Relaxed structures from a DFT study of an O vacancy in a stack of amorphous Ta2O5 between TiN(001) electrodes with 5.2 more O per nm²

They can include metastable forms and reference structures, such as a clean host or a free molecule. Learned potentials proposed many of the starting structures, and made any amorphous part.

A periodic cell (N65O111Ta40Ti65), relaxed in r2SCAN:
281
Lattice="10.79 0 0 0 10.79 0 -1.1909 1.031 29.9205" pbc="T T T"
Ti 9.658 1.338 0.041
Ti 10.447 7.876 0.045
Ti 7.141 2.887 0.08
Ti 4.632 4.559 0.051
Ti 0.616 3.785 0.229
Ti 6.334 7.1 0.155
N 8.406 7.481 0.218
Ti 1.35 10.424 0.154
N 7.572 0.85 0.293
N 0.982 1.72 0.288
N 5.056 2.488 0.308
N 9.229 3.322 0.302
N 2.626 4.188 0.254
N 6.767 4.985 0.266
N 0.091 5.875 0.261
N 4.232 6.687 0.251
N 1.812 8.375 0.295
N 5.945 9.188 0.266
N 10.069 10.013 0.279
N 3.419 0.073 0.384
Ti 5.509 0.454 0.401
N 5.511 0.456 2.342
N 9.664 1.29 2.327
N 7.16 2.938 2.309
N 0.532 3.788 2.305
Ti 2.621 4.187 2.348
N 4.678 4.61 2.291
Ti 6.764 5.021 2.322
N 8.824 5.432 2.299
Ti 0.099 5.872 2.325
N 2.184 6.272 2.306
Ti 4.241 6.677 2.321
N 6.334 7.083 2.277
Ti 8.41 7.499 2.323
N 10.483 7.927 2.288
Ti 1.798 8.339 2.332
N 3.851 8.759 2.327
N 7.997 9.58 2.307
Ti 10.066 9.998 2.337
N 1.344 10.417 2.31
Ti 7.629 0.867 2.387
Ti 0.956 1.709 2.363
N 3.015 2.125 2.383
Ti 5.055 2.565 2.377
Ti 9.229 3.368 2.354
Ti 5.921 9.129 2.363
Ti 3.391 10.841 2.399
Ti 5.519 0.455 4.426
Ti 0.521 3.795 4.426
N 2.605 4.2 4.445
Ti 4.682 4.609 4.441
Ti 8.818 5.436 4.444
N 0.102 5.857 4.435
N 4.261 6.682 4.445
Ti 6.34 7.098 4.409
N 8.406 7.511 4.449
N 1.765 8.345 4.436
Ti 1.346 10.413 4.436
N 7.586 0.875 4.485
Ti 9.646 1.297 4.469
N 0.937 1.706 4.463
Ti 3.026 2.122 4.533
N 5.096 2.537 4.482
Ti 7.163 2.954 4.472
N 9.236 3.369 4.467
N 6.75 5.023 4.471
Ti 2.178 6.275 4.47
Ti 10.471 7.921 4.459
Ti 3.847 8.756 4.482
N 5.924 9.169 4.463
Ti 7.997 9.588 4.458
N 10.063 10.007 4.453
N 3.43 10.831 4.482
Ti 2.617 4.205 6.548
Ti 0.065 5.853 6.537
Ti 1.764 8.363 6.527
N 5.516 0.463 6.595
Ti 7.593 0.876 6.589
N 9.646 1.301 6.629
Ti 0.909 1.683 6.56
N 3.023 2.12 6.63
Ti 5.135 2.554 6.593
N 7.172 2.963 6.647
Ti 9.215 3.384 6.593
N 0.521 3.785 6.578
N 4.688 4.608 6.608
Ti 6.756 5.046 6.622
N 8.81 5.45 6.584
N 2.182 6.271 6.59
Ti 4.302 6.658 6.551
N 6.332 7.096 6.586
Ti 8.366 7.5 6.588
N 10.466 7.934 6.584
N 3.848 8.748 6.583
Ti 5.935 9.175 6.58
N 7.996 9.593 6.612
Ti 10.059 10.026 6.558
N 1.349 10.421 6.585
Ti 3.434 10.832 6.568
N 0.96 1.695 8.606
Ti 3.016 2.112 8.622
N 9.261 3.411 8.623
N 2.604 4.189 8.578
N 0.087 5.862 8.604
N 4.257 6.658 8.642
N 8.38 7.51 8.635
N 1.745 8.338 8.568
N 5.911 9.173 8.587
N 3.427 10.843 8.641
N 7.591 0.886 8.704
N 5.112 2.529 8.684
N 6.739 5.062 8.723
Ti 2.18 6.258 8.728
Ti -0.273 7.951 8.705
Ti 3.809 8.717 8.706
N 10.061 10.039 8.653
Ti 0.52 3.819 8.776
Ti 9.691 1.297 8.942
Ti 7.205 2.979 8.905
Ti 7.998 9.604 8.935
Ti 1.333 10.428 8.925
Ti 5.52 0.45 8.967
Ti 4.618 4.573 9.016
Ti 6.275 7.122 9.04
Ti 8.838 5.523 9.114
O 3.628 8.793 10.534
O 0.63 3.725 10.569
O 2.156 6.134 10.641
O -0.309 7.981 10.562
O 7.518 3.149 10.725
O 7.764 9.508 10.736
O 1.594 10.44 10.688
O 5.25 10.984 10.707
O 10 1.475 10.781
O 4.263 4.28 10.784
O 6.152 7.447 10.8
O 8.985 5.822 10.894
O 3.209 1.702 11.18
Ta 3.436 10.428 11.391
Ta 0.176 2.547 11.995
Ta 9.833 7.223 12.075
Ta 6.679 8.791 12.161
Ta 3.909 3.076 12.292
Ta 2.167 5.689 12.385
O 5.734 2.765 12.492
Ta 7.532 3.466 12.576
O 9.551 3.469 12.71
O 1.972 3.706 12.669
O 4.756 9.507 12.675
O 0.355 6.045 12.846
O 8.143 7.763 12.828
O 2.886 7.266 13.037
O -0.119 8.76 12.981
O 0.783 1.118 13.131
O 6.952 5.131 13.215
O 2.545 10.027 13.179
O 7.058 10.367 13.231
O 4.08 4.997 13.318
O 5.617 7.571 13.633
O 3.792 2.043 14.034
O 7.742 2.236 14.009
Ta 0.615 10.151 13.953
Ta 3.762 8.592 14.115
O 9.511 10.753 14.164
Ta 5.542 5.772 14.422
Ta 7.827 11.268 14.693
O 1.675 8.52 14.927
O 5.597 3.984 15.361
O 4.164 6.895 15.447
O 4.221 9.766 15.561
O 5.978 1.058 15.719
Ta 4.543 2.453 15.66
O 7.009 6.323 15.826
O 9.678 7.949 15.792
O 7.185 9.691 15.804
O 0.52 10.488 15.878
O 3.045 3.533 16.176
O 0.932 5.839 16.219
O 8.853 1.104 16.518
Ta 0.788 7.677 16.451
Ta 7.927 8.06 16.501
O 0.524 2.728 16.643
Ta 5.356 10.316 17.047
Ta 0.049 1.04 17.138
O 4.133 1.34 17.335
Ta 1.722 4.319 17.275
O 2.49 8.029 17.321
O 5.707 8.388 17.256
O 7.599 3.351 17.5
O 5.264 5.447 17.537
Ta 4.1 7.018 17.505
Ta 7.068 5.157 17.725
O 8.366 6.579 17.885
O 2.855 5.596 17.993
O 8.479 9.016 18.008
O 6.695 11.206 18.225
O 1.53 11.296 18.231
Ta 8.056 1.67 18.317
O 0.078 7.843 18.265
O 4.099 10.1 18.642
O 9.833 1.148 18.786
O 2.478 2.999 18.759
O 0.455 4.467 18.785
Ta 3.1 1.105 19.127
O 4.454 7.508 19.278
Ta 9.31 7.83 19.378
O 6.954 5.188 19.56
O 8.049 2.49 20.069
O 7.355 8.004 20.18
O 4.666 1.419 20.316
Ta 1.246 3.701 20.303
Ta 3.602 8.834 20.321
O 9.172 6.329 20.466
O 2.578 10.473 20.658
O 1.875 1.892 20.779
O 9.603 9.101 20.819
O 2.428 4.895 21.02
O 7.109 10.742 21.035
Ta 7.213 6.335 21.19
O -0.39 3.513 21.255
O 2.697 7.546 21.286
O 5.311 6.044 21.485
O 4.881 9.191 21.575
Ta 8.572 3.161 21.792
Ta 8.03 9.303 21.849
Ta 5.718 1.017 21.859
O 7.973 4.847 22.246
O 6.711 2.453 22.294
Ta 3.573 5.972 22.263
Ta 2.024 0.829 22.459
O 7.42 7.663 22.648
O 4.09 1.542 22.948
O 0.392 11.079 23.01
O 4.024 4.374 23.21
O 9.161 2.189 23.298
O 8.771 10.152 23.323
O 1.841 2.464 23.425
O 1.86 5.837 23.448
O 2.908 10.073 23.397
O 5.926 10.486 23.361
O 4.197 7.345 23.539
Ta 4.52 9.23 23.606
Ta 3.55 2.873 24.306
Ta 9.678 11.511 24.431
Ta 1.429 5.832 25.183
O 0.534 7.527 25.162
O 0.318 1.351 25.546
O 5.07 3.117 25.48
O -0.254 4.954 25.523
O 4.906 9.042 25.484
O 2.796 4.329 25.65
O 3.014 1.472 25.672
O 8.388 1.26 25.768
O 9.59 9.987 25.871
O 5.48 5.942 26.111
O 2.782 6.977 26.128
O 1.386 9.836 26.281
Ta 4.488 7.529 26.496
O 9.327 7.151 26.569
Ta 0.006 8.613 26.616
Ta 4.592 4.414 26.802
Ta 1.7 11.688 26.849
Ta 9.158 5.413 26.883
Ta 8.83 11.192 27.444
O 1.964 2.536 28.034
O 7.639 5.857 28.048
O 5.683 3.726 28.133
O 3.57 5.41 28.113
O 0.853 7.656 28.085
O 7.111 10.687 28.094
O -0.032 11.461 28.127
O 8.588 2.212 28.179
O -0.524 4.965 28.21
O 4.921 8.068 28.168
O 9.414 9.251 28.158
O 2.745 10.545 28.174
Ti 1.851 3.041 29.748
Ti 7.601 6.349 29.805
Ti 2.686 9.906 29.823
Ti 1.029 7.39 29.868
Ti 6.781 10.635 29.903

A periodic cell (N65O111Ta40Ti65), relaxed in r2SCAN:
281
Lattice="10.79 0 0 0 10.79 0 -1.1909 1.031 29.9205" pbc="T T T"
Ti 9.645 1.345 0.045
Ti 10.43 7.89 0.015
Ti 7.117 2.892 0.105
Ti 0.584 3.79 0.073
Ti 6.348 7.146 0.094
Ti 1.33 10.425 0.107
N 2.602 4.206 0.202
N 0.073 5.867 0.234
N 8.397 7.502 0.235
N 7.556 0.859 0.309
N 0.961 1.721 0.292
N 5.052 2.519 0.266
N 9.215 3.347 0.305
N 6.766 5.006 0.286
N 4.219 6.722 0.257
N 1.789 8.379 0.284
N 5.938 9.213 0.285
N 10.062 10.012 0.29
N 3.409 0.086 0.387
Ti 5.497 0.467 0.394
N 5.498 0.474 2.333
N 9.654 1.303 2.326
Ti 0.943 1.73 2.349
N 7.149 2.954 2.317
Ti 9.229 3.393 2.349
N 0.522 3.799 2.288
Ti 2.602 4.205 2.312
N 4.663 4.627 2.298
Ti 6.752 5.045 2.324
N 8.815 5.446 2.32
Ti 0.091 5.866 2.308
N 2.171 6.279 2.298
Ti 4.231 6.682 2.305
N 6.326 7.102 2.291
Ti 8.409 7.509 2.326
N 10.475 7.931 2.292
Ti 1.781 8.342 2.324
N 3.839 8.771 2.329
N 7.99 9.593 2.319
Ti 10.065 10.005 2.34
N 1.336 10.428 2.307
Ti 7.622 0.878 2.391
N 3.005 2.143 2.372
Ti 5.037 2.598 2.37
Ti 5.914 9.138 2.375
Ti 3.373 10.854 2.393
Ti 5.509 0.47 4.428
Ti 0.512 3.807 4.447
N 2.595 4.212 4.427
N 0.096 5.866 4.427
N 4.253 6.693 4.441
Ti 6.333 7.108 4.432
N 1.758 8.354 4.432
Ti 1.341 10.423 4.444
N 7.578 0.887 4.488
Ti 9.64 1.311 4.462
N 0.93 1.718 4.454
Ti 3.013 2.141 4.516
N 5.086 2.553 4.473
Ti 7.156 2.97 4.464
N 9.23 3.381 4.464
Ti 4.67 4.628 4.453
N 6.741 5.037 4.473
Ti 8.814 5.447 4.452
Ti 2.17 6.279 4.464
N 8.398 7.522 4.451
Ti 10.465 7.926 4.46
Ti 3.84 8.764 4.474
N 5.917 9.18 4.465
Ti 7.991 9.598 4.459
N 10.057 10.018 4.456
N 3.421 10.845 4.477
Ti 2.614 4.22 6.543
Ti 0.061 5.861 6.537
Ti 1.758 8.371 6.526
N 5.51 0.476 6.591
Ti 7.591 0.886 6.593
N 9.641 1.311 6.625
Ti 0.897 1.693 6.554
N 3.016 2.131 6.631
Ti 5.134 2.568 6.587
N 7.165 2.973 6.644
Ti 9.207 3.392 6.59
N 0.515 3.796 6.578
N 4.682 4.619 6.609
Ti 6.748 5.058 6.623
N 8.806 5.46 6.589
N 2.176 6.28 6.59
Ti 4.295 6.668 6.552
N 6.327 7.107 6.596
Ti 8.363 7.511 6.591
N 10.463 7.945 6.587
N 3.841 8.76 6.583
Ti 5.931 9.186 6.578
N 7.99 9.605 6.612
Ti 10.052 10.038 6.56
N 1.343 10.431 6.585
Ti 3.429 10.841 6.562
N 0.958 1.705 8.604
Ti 3.006 2.123 8.627
N 9.253 3.416 8.625
N 2.601 4.197 8.575
N 0.085 5.874 8.603
N 4.25 6.67 8.645
N 8.38 7.523 8.64
N 1.744 8.343 8.567
N 5.906 9.185 8.59
N 3.424 10.858 8.629
N 7.59 0.897 8.703
N 5.104 2.539 8.675
N 6.738 5.066 8.73
Ti 2.178 6.269 8.745
Ti -0.28 7.958 8.716
Ti 3.812 8.723 8.719
N 10.058 10.048 8.657
Ti 0.516 3.826 8.772
Ti 7.21 2.995 8.922
Ti 1.333 10.436 8.925
Ti 5.512 0.463 8.967
Ti 9.691 1.308 8.976
Ti 4.615 4.574 9.031
Ti 6.274 7.131 9.046
Ti 7.992 9.611 8.955
Ti 8.836 5.532 9.125
O 3.63 8.817 10.53
O 0.619 3.734 10.558
O 2.164 6.129 10.64
O -0.305 7.979 10.563
O 7.52 3.144 10.728
O 7.761 9.511 10.739
O 1.6 10.444 10.684
O 5.246 11.01 10.703
O 10.014 1.487 10.784
O 4.268 4.271 10.78
O 6.16 7.453 10.793
O 8.994 5.822 10.892
O 3.201 1.712 11.196
Ta 3.438 10.452 11.407
Ta 0.199 2.573 12.016
Ta 9.852 7.225 12.092
Ta 6.683 8.79 12.192
Ta 3.919 3.081 12.332
Ta 2.19 5.689 12.394
O 5.74 2.751 12.486
Ta 7.536 3.462 12.589
O 9.557 3.479 12.715
O 1.95 3.694 12.667
O 4.761 9.514 12.672
O 8.157 7.753 12.832
O 0.369 6.038 12.851
O 2.897 7.271 13.021
O -0.098 8.746 12.979
O 0.788 1.123 13.123
O 6.941 5.121 13.199
O 2.556 10.041 13.179
O 7.075 10.357 13.234
O 4.054 4.971 13.312
O 5.624 7.564 13.611
Ta 0.631 10.153 13.95
O 3.803 2.027 14.042
O 7.751 2.232 14.014
Ta 3.772 8.595 14.125
O 9.528 10.745 14.136
Ta 5.568 5.785 14.466
Ta 7.86 11.264 14.711
O 1.704 8.52 14.917
O 5.616 3.972 15.343
O 4.184 6.895 15.437
O 4.251 9.766 15.549
O 6.01 1.043 15.726
Ta 4.57 2.437 15.671
O 7.023 6.322 15.771
O 9.72 7.931 15.774
O 7.235 9.667 15.78
O 0.549 10.502 15.852
O 3.087 3.521 16.187
O 0.982 5.812 16.2
Ta 0.828 7.644 16.444
O 8.884 1.069 16.5
Ta 7.972 8.05 16.49
O 0.56 2.727 16.616
Ta 0.098 1.045 17.134
Ta 5.377 10.306 17.066
O 5.736 8.385 17.238
Ta 1.761 4.305 17.293
O 2.523 8.021 17.306
O 4.183 1.349 17.352
O 7.611 3.306 17.472
O 5.304 5.457 17.514
Ta 4.133 7.022 17.543
Ta 7.1 5.117 17.726
O 8.395 6.532 17.848
O 2.889 5.59 18.008
O 8.524 8.974 18.002
O 0.111 7.777 18.245
O 6.738 11.147 18.228
O 1.573 11.298 18.206
Ta 8.078 1.641 18.31
O 4.115 10.092 18.626
O 9.869 1.171 18.771
O 2.499 2.985 18.76
O 0.463 4.43 18.768
Ta 3.134 1.105 19.157
O 4.509 7.537 19.281
Ta 9.349 7.758 19.375
O 7.002 5.112 19.54
O 8.025 2.419 20.059
O 7.405 7.946 20.17
Ta 1.229 3.663 20.307
Ta 3.634 8.873 20.349
O 4.68 1.307 20.366
O 9.21 6.256 20.448
O 2.537 10.455 20.63
O 1.932 1.889 20.786
O 9.673 9.039 20.791
O 2.422 4.865 20.97
O 7.115 10.617 21.144
O -0.417 3.439 21.24
Ta 7.229 6.282 21.191
O 2.729 7.535 21.216
O 5.347 6.005 21.415
O 4.828 9.332 21.642
Ta 8.538 3.075 21.797
Ta 8.115 9.218 21.855
Ta 5.658 0.867 21.979
O 7.944 4.762 22.226
Ta 3.587 5.948 22.208
O 6.736 2.286 22.315
Ta 2.096 0.827 22.484
O 7.495 7.578 22.643
O 4.083 1.499 22.995
O 0.423 11.12 23.034
O 4.01 4.382 23.191
O 9.173 2.16 23.321
O 1.815 5.926 23.267
O 8.834 10.099 23.33
O 1.911 2.464 23.415
O 4.228 7.325 23.426
O 2.853 10.037 23.444
O 5.869 10.393 23.562
Ta 4.441 9.173 23.799
Ta 3.51 2.984 24.443
Ta 9.724 11.478 24.401
Ta 1.332 5.806 24.989
O 0.412 7.545 25.055
O 5.334 3.31 25.343
O 2.449 4.212 25.38
O -0.382 4.958 25.369
O 0.368 1.329 25.54
O 3.12 1.481 25.748
O 4.491 8.838 25.656
O 8.425 1.275 25.772
O 9.563 9.987 25.864
O 5.579 6.123 25.977
O 2.628 6.798 26
O 1.32 9.802 26.325
Ta 6.218 4.434 26.517
O 9.153 7.171 26.469
Ta -0.08 8.546 26.541
Ta 9.089 5.383 26.681
Ta 4.283 7.245 26.733
Ta 1.723 11.658 26.822
Ta 8.812 11.19 27.42
O 1.875 2.5 28.04
O 7.47 5.864 27.994
O 0.784 7.594 28.048
O 3.708 5.87 28.124
O 7.082 10.702 28.096
O -0.066 11.452 28.128
O 8.542 2.186 28.203
O 5.875 3.716 28.175
O -0.742 4.786 28.166
O 5.012 8.171 28.204
O 9.362 9.236 28.151
O 2.727 10.519 28.193
Ti 1.839 3.052 29.717
Ti 7.573 6.337 29.729
Ti 0.997 7.385 29.813
Ti 2.674 9.906 29.838
Ti 3.47 5.652 29.851
Ti 6.774 10.655 29.89

A periodic cell (N65O111Ta40Ti65), relaxed in HSE06:
281
Lattice="10.79 0 0 0 10.79 0 -1.1909 1.031 29.9205" pbc="T T T"
Ti 7.966 9.65 0.012
Ti 9.647 1.364 0.071
Ti 7.105 2.877 0.141
Ti 0.612 3.809 0.1
Ti 6.36 7.171 0.121
Ti 10.418 7.886 0.056
Ti 1.327 10.414 0.135
N 2.604 4.214 0.225
N 7.559 0.868 0.328
N 0.963 1.732 0.317
N 5.062 2.521 0.288
N 9.218 3.352 0.331
N 6.774 5.014 0.31
N 0.075 5.876 0.258
N 4.223 6.728 0.28
N 8.399 7.509 0.257
N 1.796 8.393 0.307
N 5.944 9.223 0.306
N 10.075 10.018 0.31
N 3.421 0.094 0.416
Ti 5.512 0.469 0.434
N 5.504 0.482 2.337
N 9.657 1.308 2.319
N 7.154 2.958 2.319
N 0.522 3.808 2.288
Ti 2.601 4.192 2.331
N 4.665 4.631 2.286
Ti 6.757 5.078 2.332
N 8.82 5.453 2.313
Ti 0.078 5.884 2.33
N 2.175 6.287 2.302
Ti 4.261 6.657 2.323
N 6.327 7.107 2.278
Ti 8.385 7.51 2.343
N 10.477 7.938 2.291
Ti 1.812 8.375 2.348
N 3.844 8.781 2.325
N 7.996 9.599 2.322
N 1.339 10.434 2.292
Ti 3.328 0.099 2.413
Ti 7.66 0.876 2.42
Ti 0.93 1.713 2.36
N 3.01 2.155 2.362
Ti 5.046 2.648 2.396
Ti 9.232 3.4 2.361
Ti 5.893 9.107 2.397
Ti 10.109 10.014 2.354
Ti 5.536 0.462 4.432
Ti 9.607 1.336 4.444
N 0.934 1.729 4.444
Ti 0.533 3.861 4.438
N 2.6 4.221 4.412
Ti 4.644 4.634 4.44
Ti 8.86 5.433 4.441
N 0.095 5.869 4.413
Ti 2.129 6.289 4.449
N 4.252 6.706 4.434
Ti 6.355 7.141 4.408
N 8.403 7.527 4.444
Ti 10.46 7.884 4.444
N 1.755 8.354 4.424
Ti 7.975 9.643 4.444
N 10.051 10.021 4.446
Ti 1.343 10.404 4.424
N 7.578 0.896 4.477
Ti 3.041 2.142 4.504
N 5.083 2.555 4.455
Ti 7.132 2.936 4.451
N 9.23 3.386 4.451
N 6.742 5.037 4.461
Ti 3.854 8.771 4.458
N 5.923 9.185 4.456
N 3.427 10.841 4.462
Ti 7.617 0.875 6.541
Ti 0.876 1.662 6.514
Ti 5.143 2.599 6.535
N 0.511 3.802 6.547
Ti 2.608 4.196 6.5
Ti 0.048 5.875 6.489
Ti 4.325 6.639 6.514
Ti 1.78 8.408 6.485
Ti 5.896 9.161 6.538
Ti 10.088 10.048 6.527
Ti 3.383 10.871 6.521
N 5.509 0.477 6.557
N 9.636 1.312 6.604
N 3.012 2.139 6.604
N 7.169 2.974 6.616
Ti 9.196 3.394 6.556
N 4.679 4.617 6.594
Ti 6.752 5.08 6.589
N 8.809 5.466 6.569
N 2.179 6.277 6.566
N 6.322 7.113 6.58
Ti 8.335 7.513 6.557
N 10.466 7.949 6.56
N 3.835 8.762 6.561
N 7.987 9.606 6.587
N 1.342 10.429 6.573
N 0.969 1.703 8.548
N 2.593 4.194 8.527
N 1.743 8.341 8.526
N 5.896 9.184 8.537
Ti 3.007 2.124 8.571
N 5.1 2.532 8.609
N 9.242 3.414 8.57
N 0.086 5.879 8.563
N 4.25 6.678 8.595
N 8.378 7.529 8.586
N 10.057 10.049 8.603
N 3.408 10.866 8.571
N 7.592 0.896 8.658
Ti 0.526 3.841 8.715
N 6.738 5.067 8.67
Ti 2.169 6.271 8.715
Ti -0.271 7.941 8.674
Ti 3.803 8.715 8.687
Ti 5.504 0.462 8.897
Ti 9.671 1.316 8.918
Ti 7.199 2.975 8.864
Ti 4.611 4.564 8.95
Ti 7.989 9.627 8.885
Ti 1.329 10.435 8.877
Ti 6.27 7.141 8.984
Ti 8.837 5.529 9.051
O 0.567 3.717 10.48
O -0.307 7.979 10.509
O 3.63 8.845 10.478
O 2.201 6.112 10.621
O 1.6 10.438 10.618
O 5.215 11.02 10.622
O 9.999 1.477 10.694
O 7.482 3.124 10.666
O 4.31 4.203 10.667
O 6.155 7.454 10.706
O 7.725 9.539 10.674
O 8.978 5.826 10.793
O 3.171 1.708 11.168
Ta 3.421 10.48 11.363
Ta 0.179 2.558 11.95
Ta 9.825 7.225 12.026
Ta 6.67 8.803 12.104
Ta 3.907 3.123 12.273
O 5.708 2.726 12.446
Ta 2.146 5.682 12.375
Ta 7.501 3.417 12.524
O 9.518 3.423 12.648
O 1.876 3.671 12.576
O 4.753 9.561 12.623
O 8.105 7.729 12.722
O 0.292 6.011 12.779
O -0.159 8.727 12.95
O 0.732 1.069 13.009
O 6.917 5.068 13.144
O 2.754 7.273 13.101
O 2.53 9.993 13.137
O 3.931 4.953 13.154
O 7.076 10.284 13.254
O 5.507 7.54 13.443
Ta 0.611 10.134 13.907
O 3.781 2.041 13.988
O 7.72 2.184 13.951
Ta 3.795 8.575 14.04
O 9.505 10.704 14.156
Ta 5.667 5.844 14.464
Ta 7.852 11.249 14.696
O 1.543 8.555 14.981
O 5.477 4.026 15.269
O 4.225 6.896 15.396
O 7.051 6.523 15.511
O 4.235 9.711 15.51
Ta 4.52 2.439 15.612
O 5.958 1.038 15.689
O 0.622 10.744 15.738
O 7.237 9.701 15.837
O 9.677 7.963 15.881
O 2.98 3.385 16.169
O 0.969 5.783 16.256
O 8.866 1.094 16.494
Ta 0.798 7.607 16.494
Ta 7.92 8.07 16.542
O 0.444 2.819 16.753
Ta 5.338 10.331 17.017
Ta 0.08 1.08 17.126
O 5.734 8.391 17.219
O 4.177 1.315 17.33
Ta 1.777 4.281 17.329
O 2.516 7.955 17.303
O 5.514 5.559 17.485
Ta 4.169 7.037 17.5
O 7.59 3.242 17.559
O 3.052 5.507 17.885
O 8.32 6.456 17.862
Ta 7.142 5.007 18.06
O 8.44 8.905 18.116
O 6.701 11.114 18.218
O 1.566 11.34 18.193
Ta 8.077 1.549 18.344
O 0.069 7.764 18.296
O 4.098 10.079 18.612
O 9.833 0.97 18.752
O 2.51 2.981 18.794
O 0.573 4.532 18.857
Ta 3.13 1.064 19.157
O 4.479 7.525 19.256
Ta 9.325 7.741 19.441
O 6.951 4.95 19.825
O 8.117 2.35 20.08
O 7.408 7.908 20.319
O 4.686 1.268 20.381
Ta 1.294 3.67 20.356
Ta 3.658 8.865 20.361
O 9.176 6.212 20.474
O 2.536 10.425 20.604
O 1.968 1.87 20.802
O 9.685 8.992 20.85
O 2.491 4.847 21.041
O 2.775 7.528 21.241
O 7.151 10.591 21.217
O -0.37 3.422 21.252
Ta 7.276 6.277 21.39
O 5.395 6.051 21.547
O 4.827 9.357 21.663
Ta 8.585 3.05 21.824
Ta 8.148 9.211 21.938
Ta 5.666 0.866 21.99
O 6.755 2.284 22.273
O 8.031 4.733 22.342
Ta 3.609 5.964 22.282
Ta 2.113 0.842 22.512
O 7.573 7.571 22.79
O 4.123 1.512 23.028
O 0.45 11.155 23.061
O 9.181 2.126 23.332
O 4.034 4.405 23.259
O 1.839 5.954 23.317
O 1.954 2.467 23.439
O 8.896 10.086 23.385
O 4.23 7.362 23.479
O 2.868 10.062 23.462
O 5.886 10.389 23.585
Ta 4.448 9.201 23.835
Ta 3.531 2.993 24.493
Ta 9.753 11.48 24.468
Ta 1.349 5.82 25.036
O 0.442 7.553 25.13
O 5.342 3.335 25.397
O 2.452 4.212 25.403
O -0.361 4.983 25.428
O 0.395 1.327 25.577
O 4.492 8.853 25.687
O 8.464 1.286 25.817
O 3.127 1.499 25.798
O 9.578 9.999 25.917
O 5.597 6.144 26.04
O 2.652 6.785 26.048
O 1.322 9.815 26.387
O 9.168 7.189 26.511
Ta 6.233 4.454 26.565
Ta -0.067 8.556 26.608
Ta 9.1 5.407 26.727
Ta 4.297 7.269 26.771
Ta 1.74 11.666 26.878
Ta 8.823 11.19 27.475
O 7.493 5.883 28.045
O 1.888 2.499 28.099
O 0.79 7.612 28.106
O 7.096 10.715 28.147
O 8.549 2.184 28.246
O 5.892 3.737 28.214
O -0.739 4.802 28.207
O 3.72 5.891 28.17
O 5.009 8.19 28.24
O 9.372 9.248 28.197
O 2.734 10.533 28.242
O -0.056 11.465 28.165
Ti 1.858 3.043 29.767
Ti 7.576 6.326 29.776
Ti 3.471 5.67 29.875
Ti 1.003 7.414 29.867
Ti 2.687 9.924 29.881
